Relaxed surfaces of CdBe4Te5 (P21)

Miller indices refer to the conventional cell with roughly a = 7.1 Å, b = 6.7 Å, c = 10.8 Å, beta = 109.1°. A slab's termination, or an adsorbate's site, needn't be the most stable one. Unless it was free, the lattice is the bulk crystal's, which may come from another functional.

A (001) slab (8 Be, 2 Cd and 10 Te atoms), relaxed in r2SCAN+rVV10 with the first 4 atoms held:
20
Lattice="6.7487 0 0 0 7.0718 0 0 0 22.8524" pbc="T T F"
Be 0.005 2.363 11.491
Te 0.901 4.662 11.572
Be 3.39 4.693 11.592
Te 4.308 2.442 11.768
Te 4.284 2.411 6.988
Te 0.907 4.697 7.499
Be 6.45 2.696 7.884
Be 3.187 4.248 7.957
Cd 3.389 1.244 9.375
Te 0.584 1.116 9.452
Te 4.298 5.645 9.539
Be 0.024 5.745 9.521
Te 0.921 1.081 13.348
Be 0.049 5.877 13.569
Te 4.273 5.934 13.575
Be 3.37 1.188 13.663
Be 3.082 4.449 15.073
Cd 6.446 2.727 15.229
Te 0.915 5.13 15.721
Te 3.804 2.303 15.797

A (001) slab (8 Be, 2 Cd and 10 Te atoms), relaxed in r2SCAN+rVV10 with the first 4 atoms held:
20
Lattice="6.7487 0 0 0 7.0718 0 0 0 22.7125" pbc="T T F"
Te 0.569 1.125 11.351
Cd 3.349 1.166 11.39
Te 4.299 5.612 11.426
Be 6.747 5.801 11.497
Te 0.903 1.596 7.14
Te 3.811 5.845 7.201
Cd 6.46 6.273 7.708
Be 3.068 0.934 7.762
Te 4.304 2.469 9.085
Be 0.018 2.359 9.274
Be 3.365 4.719 9.323
Te 0.917 4.612 9.581
Be 0.01 2.314 13.468
Te 0.905 4.641 13.483
Be 3.394 4.723 13.532
Te 4.303 2.466 13.693
Be 3.166 0.818 14.941
Be 6.531 6.217 14.89
Te 0.884 1.158 15.432
Te 4.263 5.889 15.489
